Relaxed structures: Ra2PdO3

In Ra2PdO3, a fraction x of the Ra atoms was replaced by Ba. Every composition used one cell of 12 atoms with 4 of these sites, and the atoms and the lattice relaxed.

Ra2PdO3 (started in Immm), relaxed in GAM (VASP):
{"group": "C2/m", "cell": {"a": 5.893, "b": 13.913, "c": 4.045, "beta": 133.33}, "sites": [["O", "2d", 0, 0.5, 0.5], ["O", "4g", 0, 0.153, 0], ["Pd", "2a", 0, 0, 0], ["Ra", "4g", 0, 0.3554, 0]]}

Ra2PdO3 (Immm), relaxed in r2SCAN+rVV10 (our DFT code):
{"group": "Immm", "cell": {"a": 3.973, "b": 4.138, "c": 13.556}, "sites": [["O", "2d", 0, 0.5, 0], ["O", "4i", 0, 0, 0.1519], ["Pd", "2a", 0, 0, 0], ["Ra", "4i", 0, 0, 0.3551]]}

Ra2PdO3 (Immm), relaxed in HISS (our DFT code):
{"group": "Immm", "cell": {"a": 3.968, "b": 4.118, "c": 13.596}, "sites": [["O", "2d", 0, 0.5, 0], ["O", "4i", 0, 0, 0.15], ["Pd", "2a", 0, 0, 0], ["Ra", "4i", 0, 0, 0.3547]]}

BaRa3Pd2O6 (C2), relaxed in PBEsol (our DFT code):
{"group": "C2", "cell": {"a": 5.679, "b": 13.38, "c": 5.678, "beta": 92.2}, "sites": [["Ba", "2b", 0, 0.8558, 0.5], ["O", "2a", 0, 0.1529, 0], ["O", "2a", 0, 0.8464, 0], ["O", "2b", 0, 0.3494, 0.5], ["O", "2b", 0, 0.6556, 0.5], ["O", "4c", 0.2349, 0.9953, 0.735], ["Pd", "2a", 0, 0, 0], ["Pd", "2b", 0, 0.5018, 0.5], ["Ra", "2a", 0, 0.3557, 0], ["Ra", "2a", 0, 0.6449, 0], ["Ra", "2b", 0, 0.1469, 0.5]]}

BaRa3Pd2O6 (C2), relaxed in GAM (VASP):
{"group": "C2", "cell": {"a": 5.855, "b": 13.85, "c": 5.853, "beta": 93.23}, "sites": [["Ba", "2b", 0, 0.8566, 0.5], ["O", "2a", 0, 0.1535, 0], ["O", "2a", 0, 0.8458, 0], ["O", "2b", 0, 0.3481, 0.5], ["O", "2b", 0, 0.6554, 0.5], ["O", "4c", 0.2333, 0.9961, 0.7336], ["Pd", "2a", 0, 0.9999, 0], ["Pd", "2b", 0, 0.5008, 0.5], ["Ra", "2a", 0, 0.3557, 0], ["Ra", "2a", 0, 0.6457, 0], ["Ra", "2b", 0, 0.1463, 0.5]]}

BaRa3Pd2O6 (C2), relaxed in r2SCAN+rVV10 (our DFT code):
{"group": "C2", "cell": {"a": 5.704, "b": 13.48, "c": 5.703, "beta": 92.5}, "sites": [["Ba", "2b", 0, 0.856, 0.5], ["O", "2a", 0, 0.152, 0], ["O", "2a", 0, 0.8466, 0], ["O", "2b", 0, 0.3497, 0.5], ["O", "2b", 0, 0.6553, 0.5], ["O", "4c", 0.2381, 0.9964, 0.738], ["Pd", "2a", 0, 0.9995, 0], ["Pd", "2b", 0, 0.5014, 0.5], ["Ra", "2a", 0, 0.3552, 0], ["Ra", "2a", 0, 0.6447, 0], ["Ra", "2b", 0, 0.1468, 0.5]]}

BaRa3Pd2O6 (C2), relaxed in HSE06 (our DFT code):
{"group": "C2", "cell": {"a": 5.71, "b": 13.527, "c": 5.709, "beta": 92.35}, "sites": [["Ba", "2b", 0, 0.8564, 0.5], ["O", "2a", 0, 0.1506, 0], ["O", "2a", 0, 0.8478, 0], ["O", "2b", 0, 0.3505, 0.5], ["O", "2b", 0, 0.6537, 0.5], ["O", "4c", 0.2408, 0.9972, 0.7409], ["Pd", "2a", 0, 0.9993, 0], ["Pd", "2b", 0, 0.501, 0.5], ["Ra", "2a", 0, 0.355, 0], ["Ra", "2a", 0, 0.6449, 0], ["Ra", "2b", 0, 0.1464, 0.5]]}

BaRaPdO3 (C2/c), relaxed in PBEsol (our DFT code):
{"group": "C2/c", "cell": {"a": 5.644, "b": 13.307, "c": 5.644, "beta": 92.98}, "sites": [["Ba", "4e", 0, 0.3938, 0.25], ["O", "4d", 0.25, 0.25, 0.5], ["O", "4e", 0, 0.0994, 0.75], ["O", "4e", 0, 0.4068, 0.75], ["Pd", "4e", 0, 0.252, 0.75], ["Ra", "4e", 0, 0.1035, 0.25]]}

BaRaPdO3 (C2/c), relaxed in GAM (VASP):
{"group": "C2/c", "cell": {"a": 5.821, "b": 13.742, "c": 5.821, "beta": 93.86}, "sites": [["Ba", "4e", 0, 0.3942, 0.25], ["O", "4d", 0.25, 0.25, 0.5], ["O", "4e", 0, 0.098, 0.75], ["O", "4e", 0, 0.4071, 0.75], ["Pd", "4e", 0, 0.2511, 0.75], ["Ra", "4e", 0, 0.1039, 0.25]]}

BaRaPdO3 (C2/c), relaxed in r2SCAN+rVV10 (our DFT code):
{"group": "C2/c", "cell": {"a": 5.668, "b": 13.409, "c": 5.668, "beta": 93.1}, "sites": [["Ba", "4e", 0, 0.3937, 0.25], ["O", "4d", 0.25, 0.25, 0.5], ["O", "4e", 0, 0.0999, 0.75], ["O", "4e", 0, 0.4066, 0.75], ["Pd", "4e", 0, 0.252, 0.75], ["Ra", "4e", 0, 0.1032, 0.25]]}

BaRaPdO3 (C2/c), relaxed in HISS (our DFT code):
{"group": "C2/c", "cell": {"a": 5.653, "b": 13.444, "c": 5.653, "beta": 92.83}, "sites": [["Ba", "4e", 0, 0.3943, 0.25], ["O", "4d", 0.25, 0.25, 0.5], ["O", "4e", 0, 0.1013, 0.75], ["O", "4e", 0, 0.4045, 0.75], ["Pd", "4e", 0, 0.2517, 0.75], ["Ra", "4e", 0, 0.1029, 0.25]]}

BaRaPdO3 (C2/c), relaxed in HSE06 (our DFT code):
{"group": "C2/c", "cell": {"a": 5.677, "b": 13.446, "c": 5.677, "beta": 92.77}, "sites": [["Ba", "4e", 0, 0.3939, 0.25], ["O", "4d", 0.25, 0.25, 0.5], ["O", "4e", 0, 0.1006, 0.75], ["O", "4e", 0, 0.4052, 0.75], ["Pd", "4e", 0, 0.2517, 0.75], ["Ra", "4e", 0, 0.1034, 0.25]]}

Ba3RaPd2O6 (C2), relaxed in PBEsol (our DFT code):
{"group": "C2", "cell": {"a": 5.609, "b": 13.229, "c": 5.608, "beta": 92.98}, "sites": [["Ba", "2a", 0, 0.3563, 0], ["Ba", "2b", 0, 0.1456, 0.5], ["Ba", "2b", 0, 0.8539, 0.5], ["O", "2a", 0, 0.1575, 0], ["O", "2a", 0, 0.8481, 0], ["O", "2b", 0, 0.3449, 0.5], ["O", "2b", 0, 0.6542, 0.5], ["O", "4c", 0.236, 0.9955, 0.7363], ["Pd", "2a", 0, 0.002, 0], ["Pd", "2b", 0, 0.5, 0.5], ["Ra", "2a", 0, 0.6464, 0]]}

Ba3RaPd2O6 (C2), relaxed in GAM (VASP):
{"group": "C2", "cell": {"a": 5.782, "b": 13.66, "c": 5.782, "beta": 93.78}, "sites": [["Ba", "2a", 0, 0.3554, 0], ["Ba", "2b", 0, 0.1455, 0.5], ["Ba", "2b", 0, 0.8545, 0.5], ["O", "2a", 0, 0.1578, 0], ["O", "2a", 0, 0.8467, 0], ["O", "2b", 0, 0.3443, 0.5], ["O", "2b", 0, 0.6549, 0.5], ["O", "4c", 0.2338, 0.9968, 0.7341], ["Pd", "2a", 0, 0.001, 0], ["Pd", "2b", 0, 0.4998, 0.5], ["Ra", "2a", 0, 0.6466, 0]]}

Ba3RaPd2O6 (C2), relaxed in r2SCAN+rVV10 (our DFT code):
{"group": "C2", "cell": {"a": 5.632, "b": 13.332, "c": 5.632, "beta": 93.31}, "sites": [["Ba", "2a", 0, 0.3561, 0], ["Ba", "2b", 0, 0.1454, 0.5], ["Ba", "2b", 0, 0.854, 0.5], ["O", "2a", 0, 0.1567, 0], ["O", "2a", 0, 0.8484, 0], ["O", "2b", 0, 0.345, 0.5], ["O", "2b", 0, 0.6536, 0.5], ["O", "4c", 0.2389, 0.9967, 0.7389], ["Pd", "2a", 0, 0.0015, 0], ["Pd", "2b", 0, 0.4995, 0.5], ["Ra", "2a", 0, 0.6464, 0]]}

Ba3RaPd2O6 (C2), relaxed in HSE06 (our DFT code):
{"group": "C2", "cell": {"a": 5.642, "b": 13.369, "c": 5.641, "beta": 93.06}, "sites": [["Ba", "2a", 0, 0.3558, 0], ["Ba", "2b", 0, 0.1453, 0.5], ["Ba", "2b", 0, 0.8545, 0.5], ["O", "2a", 0, 0.1551, 0], ["O", "2a", 0, 0.8492, 0], ["O", "2b", 0, 0.346, 0.5], ["O", "2b", 0, 0.6525, 0.5], ["O", "4c", 0.2415, 0.9974, 0.7415], ["Pd", "2a", 0, 0.001, 0], ["Pd", "2b", 0, 0.4993, 0.5], ["Ra", "2a", 0, 0.6465, 0]]}

Ba2PdO3 (Immm), relaxed in GAM (VASP):
{"group": "Immm", "cell": {"a": 3.903, "b": 4.215, "c": 13.563}, "sites": [["Ba", "4i", 0, 0, 0.3543], ["O", "2d", 0, 0.5, 0], ["O", "4i", 0, 0, 0.156], ["Pd", "2a", 0, 0, 0]]}

Ba2PdO3 (Immm), relaxed in r2SCAN+rVV10 (our DFT code):
{"group": "Immm", "cell": {"a": 3.82, "b": 4.087, "c": 13.259}, "sites": [["Ba", "4i", 0, 0, 0.3544], ["O", "2d", 0, 0.5, 0], ["O", "4i", 0, 0, 0.1549], ["Pd", "2a", 0, 0, 0]]}

Ba2PdO3 (Immm), relaxed in HISS (our DFT code):
{"group": "Immm", "cell": {"a": 3.824, "b": 4.069, "c": 13.279}, "sites": [["Ba", "4i", 0, 0, 0.3539], ["O", "2d", 0, 0.5, 0], ["O", "4i", 0, 0, 0.1533], ["Pd", "2a", 0, 0, 0]]}

Ba2PdO3 (Immm), relaxed in HSE06 (our DFT code):
{"group": "Immm", "cell": {"a": 3.841, "b": 4.083, "c": 13.288}, "sites": [["Ba", "4i", 0, 0, 0.3544], ["O", "2d", 0, 0.5, 0], ["O", "4i", 0, 0, 0.1539], ["Pd", "2a", 0, 0, 0]]}
